Relaxed surfaces of LiTaO2 (P63/mmc)

Miller indices refer to the conventional cell with roughly a = 2.9 Å, c = 10.6 Å. A slab's termination, or an adsorbate's site, needn't be the most stable one. Unless it was free, the lattice is the bulk crystal's, which may come from another functional.

A (0001) slab (4 Li, 8 O and 4 Ta atoms), relaxed in r2SCAN:
16
Lattice="2.8907 0 0 0 5.0069 0 0 0 25.3801" pbc="T T F"
Li 0 4.974 7.835
O 1.445 0.795 8.708
O 0 3.367 8.78
Ta 0 1.68 10.044
Ta 1.445 4.162 10.095
O 1.445 0.847 11.392
O 0 3.325 11.415
Li 0 0.018 12.692
Li 1.445 2.485 12.688
O 0 1.656 13.988
O 1.445 4.185 13.965
Ta 1.445 0.823 15.336
Ta 0 3.348 15.286
O 1.445 4.143 16.6
O 0 1.708 16.672
Li 1.445 2.536 17.545

A (0001) slab with H2O added as an adsorbate (2 H, 16 Li, 33 O and 16 Ta atoms), relaxed in r2SCAN with the first 36 atoms held:
67
Lattice="5.7814 5.0069 0 -5.7814 5.0069 0 0 0 25.3801" pbc="T T F"
Li -2.891 4.974 6.585
Li 0 4.974 6.585
Li 2.891 4.974 6.585
Li 0 9.981 6.585
O -2.891 3.367 7.53
O 0 3.367 7.53
O 2.891 3.367 7.53
O -4.336 5.802 7.458
O -1.445 5.802 7.458
O 1.445 5.802 7.458
O 4.336 5.802 7.458
O 0 8.374 7.53
Ta 0 1.68 8.794
Ta -4.336 4.162 8.845
Ta -1.445 4.162 8.845
Ta 1.445 4.162 8.845
Ta 4.336 4.162 8.845
Ta -2.891 6.687 8.794
Ta 0 6.687 8.794
Ta 2.891 6.687 8.794
O -4.336 5.854 10.142
O -1.445 5.854 10.142
O 1.445 5.854 10.142
O 4.336 5.854 10.142
O -2.891 3.325 10.165
O 0 3.325 10.165
O 2.891 3.325 10.165
O 0 8.332 10.165
Li 0 0.018 11.442
Li -1.445 2.485 11.438
Li 1.445 2.485 11.438
Li -2.891 5.025 11.442
Li 0 5.025 11.442
Li 2.891 5.025 11.442
Li -1.445 7.492 11.438
Li 1.445 7.492 11.438
O -0.001 1.653 12.729
O -4.335 4.181 12.712
O -1.444 4.188 12.707
O 1.448 4.189 12.72
O 4.329 4.184 12.723
O -2.889 6.671 12.736
O 0.001 6.668 12.738
O 2.889 6.663 12.741
Ta -2.886 3.348 14.035
Ta -0.002 3.344 14.024
Ta 2.887 3.348 14.049
Ta -0.001 8.356 14.039
Ta -4.335 5.83 14.073
Ta -1.444 5.833 14.08
Ta 1.446 5.837 14.09
Ta 4.334 5.832 14.088
O -1.441 4.149 15.331
O -4.334 4.153 15.346
O -0.001 1.695 15.382
O 1.421 4.144 15.374
O 4.336 4.145 15.356
O -2.893 6.708 15.42
O 0.003 6.714 15.435
O 2.907 6.728 15.427
Li -1.451 7.548 16.298
Li 1.467 7.563 16.292
Li 1.421 2.378 16.401
Li -1.336 2.601 16.407
H 0.529 4.107 16.861
O 0.245 3.505 17.61
H 0.295 4.023 18.416

A (0001) slab with H2O added as an adsorbate (2 H, 16 Li, 33 O and 16 Ta atoms), relaxed in r2SCAN with the first 36 atoms held:
67
Lattice="5.7814 5.0069 0 -5.7814 5.0069 0 0 0 25.3801" pbc="T T F"
Li -2.891 4.974 6.585
Li 0 4.974 6.585
Li 2.891 4.974 6.585
Li 0 9.981 6.585
O -2.891 3.367 7.53
O 0 3.367 7.53
O 2.891 3.367 7.53
O -4.336 5.802 7.458
O -1.445 5.802 7.458
O 1.445 5.802 7.458
O 4.336 5.802 7.458
O 0 8.374 7.53
Ta 0 1.68 8.794
Ta -4.336 4.162 8.845
Ta -1.445 4.162 8.845
Ta 1.445 4.162 8.845
Ta 4.336 4.162 8.845
Ta -2.891 6.687 8.794
Ta 0 6.687 8.794
Ta 2.891 6.687 8.794
O -4.336 5.854 10.142
O -1.445 5.854 10.142
O 1.445 5.854 10.142
O 4.336 5.854 10.142
O -2.891 3.325 10.165
O 0 3.325 10.165
O 2.891 3.325 10.165
O 0 8.332 10.165
Li 0 0.018 11.442
Li -1.445 2.485 11.438
Li 1.445 2.485 11.438
Li -2.891 5.025 11.442
Li 0 5.025 11.442
Li 2.891 5.025 11.442
Li -1.445 7.492 11.438
Li 1.445 7.492 11.438
O -0.009 1.656 12.715
O -4.332 4.17 12.709
O -1.44 4.185 12.715
O 1.448 4.188 12.725
O 4.326 4.178 12.725
O -2.878 6.67 12.728
O 0.003 6.669 12.745
O 2.886 6.667 12.745
Ta -2.88 3.348 14.048
Ta 0.005 3.34 14.031
Ta -4.333 5.831 14.036
Ta -0.003 8.357 14.047
Ta 2.881 3.342 14.057
Ta -1.44 5.829 14.085
Ta 1.446 5.841 14.095
Ta 4.33 5.828 14.08
O -1.433 4.144 15.345
O 0.009 1.661 15.354
O 4.335 4.147 15.359
O -4.336 4.184 15.375
O 1.43 4.154 15.354
O -2.91 6.68 15.411
O -0.003 6.724 15.437
O 2.917 6.729 15.429
Li -1.494 7.549 16.305
Li 1.473 7.546 16.294
Li -1.206 2.631 16.432
Li 1.392 1.415 16.619
H 1.064 3.648 16.656
O 0.76 3.072 17.495
H 0.97 3.6 18.267

A (0001) slab (16 Li, 32 O and 16 Ta atoms), relaxed in r2SCAN with the first 36 atoms held:
64
Lattice="5.7814 5.0069 0 -5.7814 5.0069 0 0 0 25.3801" pbc="T T F"
Li -2.891 4.974 6.585
Li 0 4.974 6.585
Li 2.891 4.974 6.585
Li 0 9.981 6.585
O -2.891 3.367 7.53
O 0 3.367 7.53
O 2.891 3.367 7.53
O -4.336 5.802 7.458
O -1.445 5.802 7.458
O 1.445 5.802 7.458
O 4.336 5.802 7.458
O 0 8.374 7.53
Ta 0 1.68 8.794
Ta -4.336 4.162 8.845
Ta -1.445 4.162 8.845
Ta 1.445 4.162 8.845
Ta 4.336 4.162 8.845
Ta -2.891 6.687 8.794
Ta 0 6.687 8.794
Ta 2.891 6.687 8.794
O -4.336 5.854 10.142
O -1.445 5.854 10.142
O 1.445 5.854 10.142
O 4.336 5.854 10.142
O -2.891 3.325 10.165
O 0 3.325 10.165
O 2.891 3.325 10.165
O 0 8.332 10.165
Li 0 0.018 11.442
Li -1.445 2.485 11.438
Li 1.445 2.485 11.438
Li -2.891 5.025 11.442
Li 0 5.025 11.442
Li 2.891 5.025 11.442
Li -1.445 7.492 11.438
Li 1.445 7.492 11.438
O -0.015 1.667 12.721
O -4.336 4.172 12.705
O -1.439 4.181 12.725
O 1.445 4.186 12.721
O 4.329 4.181 12.725
O -2.875 6.674 12.721
O 0.002 6.671 12.748
O 2.888 6.671 12.748
Ta -2.884 3.351 14.048
Ta -4.336 5.843 14.017
Ta -0.007 8.358 14.048
Ta 0.015 3.348 14.057
Ta 2.875 3.348 14.057
Ta -1.441 5.828 14.084
Ta 1.445 5.833 14.09
Ta 4.332 5.828 14.084
O 1.445 4.164 15.308
O 0.03 1.654 15.402
O -1.446 4.147 15.359
O 4.336 4.147 15.359
O -4.336 4.203 15.403
O -2.921 6.661 15.402
O -0.015 6.725 15.43
O 2.905 6.725 15.43
Li -1.36 2.544 16.311
Li 1.445 7.504 16.301
Li -1.53 7.55 16.311
Li -4.336 5.853 16.491

A (0001) slab with NH3 added as an adsorbate (3 H, 16 Li, 1 N, 32 O and 16 Ta atoms), relaxed in r2SCAN with the first 36 atoms held:
68
Lattice="5.7814 5.0069 0 -5.7814 5.0069 0 0 0 25.3801" pbc="T T F"
Li -2.891 4.974 6.585
Li 0 4.974 6.585
Li 2.891 4.974 6.585
Li 0 9.981 6.585
O -2.891 3.367 7.53
O 0 3.367 7.53
O 2.891 3.367 7.53
O -4.336 5.802 7.458
O -1.445 5.802 7.458
O 1.445 5.802 7.458
O 4.336 5.802 7.458
O 0 8.374 7.53
Ta 0 1.68 8.794
Ta -4.336 4.162 8.845
Ta -1.445 4.162 8.845
Ta 1.445 4.162 8.845
Ta 4.336 4.162 8.845
Ta -2.891 6.687 8.794
Ta 0 6.687 8.794
Ta 2.891 6.687 8.794
O -4.336 5.854 10.142
O -1.445 5.854 10.142
O 1.445 5.854 10.142
O 4.336 5.854 10.142
O -2.891 3.325 10.165
O 0 3.325 10.165
O 2.891 3.325 10.165
O 0 8.332 10.165
Li 0 0.018 11.442
Li -1.445 2.485 11.438
Li 1.445 2.485 11.438
Li -2.891 5.025 11.442
Li 0 5.025 11.442
Li 2.891 5.025 11.442
Li -1.445 7.492 11.438
Li 1.445 7.492 11.438
O -0.002 1.659 12.732
O -4.336 4.186 12.718
O -1.445 4.187 12.715
O 1.445 4.189 12.716
O 4.336 4.187 12.715
O -2.888 6.666 12.732
O 0.004 6.667 12.739
O 2.887 6.667 12.74
Ta 0.002 3.349 14.035
Ta 2.889 3.349 14.034
Ta -2.89 3.351 14.04
Ta -0.001 8.358 14.04
Ta -4.336 5.838 14.077
Ta -1.444 5.833 14.081
Ta 1.445 5.83 14.089
Ta 4.335 5.833 14.081
O 1.445 4.134 15.346
O -0.001 1.708 15.397
O -1.446 4.146 15.352
O 4.337 4.147 15.351
O -4.337 4.156 15.374
O -2.888 6.715 15.396
O -0.005 6.717 15.424
O 2.896 6.717 15.424
Li -1.427 2.535 16.297
Li -1.462 7.545 16.295
Li 1.445 7.52 16.296
Li 1.446 2.508 16.412
H -4.353 5.381 17.116
N -4.312 6.034 17.908
H -3.467 5.805 18.42
H 0.692 0.798 18.518

A (0001) slab (16 Li, 32 O and 16 Ta atoms), relaxed in HSE06+D4 with the first 36 atoms held:
64
Lattice="5.7814 5.0069 0 -5.7814 5.0069 0 0 0 25.3801" pbc="T T F"
Li -2.891 4.974 6.585
Li 0 4.974 6.585
Li 2.891 4.974 6.585
Li 0 9.981 6.585
O -2.891 3.367 7.53
O 0 3.367 7.53
O 2.891 3.367 7.53
O -4.336 5.802 7.458
O -1.445 5.802 7.458
O 1.445 5.802 7.458
O 4.336 5.802 7.458
O 0 8.374 7.53
Ta 0 1.68 8.794
Ta -4.336 4.162 8.845
Ta -1.445 4.162 8.845
Ta 1.445 4.162 8.845
Ta 4.336 4.162 8.845
Ta -2.891 6.687 8.794
Ta 0 6.687 8.794
Ta 2.891 6.687 8.794
O -4.336 5.854 10.142
O -1.445 5.854 10.142
O 1.445 5.854 10.142
O 4.336 5.854 10.142
O -2.891 3.325 10.165
O 0 3.325 10.165
O 2.891 3.325 10.165
O 0 8.332 10.165
Li 0 0.018 11.442
Li -1.445 2.485 11.438
Li 1.445 2.485 11.438
Li -2.891 5.025 11.442
Li 0 5.025 11.442
Li 2.891 5.025 11.442
Li -1.445 7.492 11.438
Li 1.445 7.492 11.438
O 0 1.656 12.722
O -4.336 4.187 12.698
O -1.445 4.187 12.698
O 1.445 4.187 12.698
O 4.336 4.187 12.698
O -2.891 6.663 12.722
O 0 6.663 12.722
O 2.891 6.663 12.722
Ta -2.891 3.349 14.004
Ta 0 3.349 14.004
Ta 2.891 3.349 14.004
Ta 0 8.356 14.004
Ta -4.336 5.831 14.056
Ta -1.445 5.831 14.056
Ta 1.445 5.831 14.056
Ta 4.336 5.831 14.056
O -4.336 4.143 15.309
O -1.445 4.143 15.309
O 1.445 4.143 15.309
O 4.336 4.143 15.309
O 0 1.711 15.381
O -2.891 6.718 15.381
O 0 6.718 15.381
O 2.891 6.718 15.381
Li -1.445 2.54 16.239
Li 1.445 2.54 16.239
Li -1.445 7.547 16.239
Li 1.445 7.547 16.239

A (0001) slab with H2O added as an adsorbate (2 H, 16 Li, 33 O and 16 Ta atoms), relaxed in HSE06+D4 with the first 36 atoms held:
67
Lattice="5.7814 5.0069 0 -5.7814 5.0069 0 0 0 25.3801" pbc="T T F"
Li -2.891 4.974 6.585
Li 0 4.974 6.585
Li 2.891 4.974 6.585
Li 0 9.981 6.585
O -2.891 3.367 7.53
O 0 3.367 7.53
O 2.891 3.367 7.53
O -4.336 5.802 7.458
O -1.445 5.802 7.458
O 1.445 5.802 7.458
O 4.336 5.802 7.458
O 0 8.374 7.53
Ta 0 1.68 8.794
Ta -4.336 4.162 8.845
Ta -1.445 4.162 8.845
Ta 1.445 4.162 8.845
Ta 4.336 4.162 8.845
Ta -2.891 6.687 8.794
Ta 0 6.687 8.794
Ta 2.891 6.687 8.794
O -4.336 5.854 10.142
O -1.445 5.854 10.142
O 1.445 5.854 10.142
O 4.336 5.854 10.142
O -2.891 3.325 10.165
O 0 3.325 10.165
O 2.891 3.325 10.165
O 0 8.332 10.165
Li 0 0.018 11.442
Li -1.445 2.485 11.438
Li 1.445 2.485 11.438
Li -2.891 5.025 11.442
Li 0 5.025 11.442
Li 2.891 5.025 11.442
Li -1.445 7.492 11.438
Li 1.445 7.492 11.438
O -0.01 1.655 12.702
O -4.332 4.171 12.696
O -1.44 4.186 12.701
O 1.449 4.19 12.712
O 4.325 4.179 12.712
O -2.878 6.67 12.715
O 0.003 6.669 12.733
O 2.886 6.666 12.733
Ta -2.88 3.349 14.021
Ta 0.005 3.341 14.001
Ta 2.881 3.342 14.03
Ta -4.334 5.831 14.01
Ta -0.004 8.358 14.019
Ta -1.44 5.829 14.059
Ta 1.445 5.842 14.069
Ta 4.33 5.829 14.056
O 0.01 1.664 15.317
O -1.433 4.143 15.307
O 4.335 4.146 15.322
O -4.335 4.184 15.337
O 1.429 4.152 15.317
O -2.91 6.681 15.374
O -0.004 6.724 15.4
O 2.916 6.73 15.392
Li 1.472 7.547 16.245
Li -1.494 7.55 16.256
Li -1.204 2.633 16.384
Li 1.392 1.432 16.576
H 1.062 3.65 16.616
O 0.76 3.082 17.456
H 0.971 3.609 18.227

A (0001) slab with H2O added as an adsorbate (2 H, 16 Li, 33 O and 16 Ta atoms), relaxed in HSE06+D4 with the first 36 atoms held:
67
Lattice="5.7814 5.0069 0 -5.7814 5.0069 0 0 0 25.3801" pbc="T T F"
Li -2.891 4.974 6.585
Li 0 4.974 6.585
Li 2.891 4.974 6.585
Li 0 9.981 6.585
O -2.891 3.367 7.53
O 0 3.367 7.53
O 2.891 3.367 7.53
O -4.336 5.802 7.458
O -1.445 5.802 7.458
O 1.445 5.802 7.458
O 4.336 5.802 7.458
O 0 8.374 7.53
Ta 0 1.68 8.794
Ta -4.336 4.162 8.845
Ta -1.445 4.162 8.845
Ta 1.445 4.162 8.845
Ta 4.336 4.162 8.845
Ta -2.891 6.687 8.794
Ta 0 6.687 8.794
Ta 2.891 6.687 8.794
O -4.336 5.854 10.142
O -1.445 5.854 10.142
O 1.445 5.854 10.142
O 4.336 5.854 10.142
O -2.891 3.325 10.165
O 0 3.325 10.165
O 2.891 3.325 10.165
O 0 8.332 10.165
Li 0 0.018 11.442
Li -1.445 2.485 11.438
Li 1.445 2.485 11.438
Li -2.891 5.025 11.442
Li 0 5.025 11.442
Li 2.891 5.025 11.442
Li -1.445 7.492 11.438
Li 1.445 7.492 11.438
O -0.002 1.652 12.716
O -4.335 4.182 12.699
O -1.444 4.189 12.694
O 1.448 4.19 12.707
O 4.329 4.185 12.709
O -2.889 6.67 12.725
O 0.001 6.667 12.726
O 2.89 6.662 12.729
Ta -2.886 3.349 14.008
Ta -0.002 3.344 13.996
Ta 2.886 3.348 14.022
Ta -4.335 5.829 14.047
Ta -0.001 8.357 14.012
Ta -1.444 5.832 14.055
Ta 1.446 5.837 14.065
Ta 4.335 5.832 14.062
O 0 1.696 15.344
O -1.441 4.148 15.293
O 1.42 4.143 15.336
O 4.336 4.145 15.319
O -4.334 4.151 15.309
O -2.892 6.709 15.383
O 0.004 6.715 15.397
O 2.908 6.729 15.39
Li -1.451 7.548 16.249
Li 1.467 7.563 16.244
Li 1.423 2.378 16.354
Li -1.334 2.601 16.36
H 0.539 4.099 16.819
O 0.25 3.5 17.565
H 0.3 4.013 18.371

A (0001) slab with NH3 added as an adsorbate (3 H, 16 Li, 1 N, 32 O and 16 Ta atoms), relaxed in HSE06+D4 with the first 36 atoms held:
68
Lattice="5.7814 5.0069 0 -5.7814 5.0069 0 0 0 25.3801" pbc="T T F"
Li -2.891 4.974 6.585
Li 0 4.974 6.585
Li 2.891 4.974 6.585
Li 0 9.981 6.585
O -2.891 3.367 7.53
O 0 3.367 7.53
O 2.891 3.367 7.53
O -4.336 5.802 7.458
O -1.445 5.802 7.458
O 1.445 5.802 7.458
O 4.336 5.802 7.458
O 0 8.374 7.53
Ta 0 1.68 8.794
Ta -4.336 4.162 8.845
Ta -1.445 4.162 8.845
Ta 1.445 4.162 8.845
Ta 4.336 4.162 8.845
Ta -2.891 6.687 8.794
Ta 0 6.687 8.794
Ta 2.891 6.687 8.794
O -4.336 5.854 10.142
O -1.445 5.854 10.142
O 1.445 5.854 10.142
O 4.336 5.854 10.142
O -2.891 3.325 10.165
O 0 3.325 10.165
O 2.891 3.325 10.165
O 0 8.332 10.165
Li 0 0.018 11.442
Li -1.445 2.485 11.438
Li 1.445 2.485 11.438
Li -2.891 5.025 11.442
Li 0 5.025 11.442
Li 2.891 5.025 11.442
Li -1.445 7.492 11.438
Li 1.445 7.492 11.438
O -0.003 1.658 12.719
O -4.336 4.187 12.705
O -1.445 4.187 12.702
O 1.445 4.189 12.702
O 4.336 4.187 12.701
O -2.888 6.665 12.719
O 0.004 6.666 12.728
O 2.887 6.666 12.728
Ta 0.002 3.349 14.007
Ta 2.889 3.349 14.007
Ta -2.89 3.351 14.013
Ta -0.001 8.358 14.013
Ta -4.336 5.838 14.051
Ta -1.444 5.832 14.055
Ta 1.445 5.829 14.064
Ta 4.334 5.832 14.055
O -1.445 4.145 15.314
O 1.446 4.131 15.309
O 4.336 4.146 15.314
O -4.336 4.155 15.336
O -0.002 1.708 15.358
O -2.888 6.715 15.357
O -0.005 6.718 15.387
O 2.896 6.718 15.387
Li -1.427 2.536 16.248
Li -1.463 7.545 16.247
Li 1.446 7.52 16.247
Li 1.446 2.505 16.366
H -4.344 5.369 17.063
N -4.319 6.029 17.849
H 0.673 0.802 18.444
H -3.484 5.812 18.38
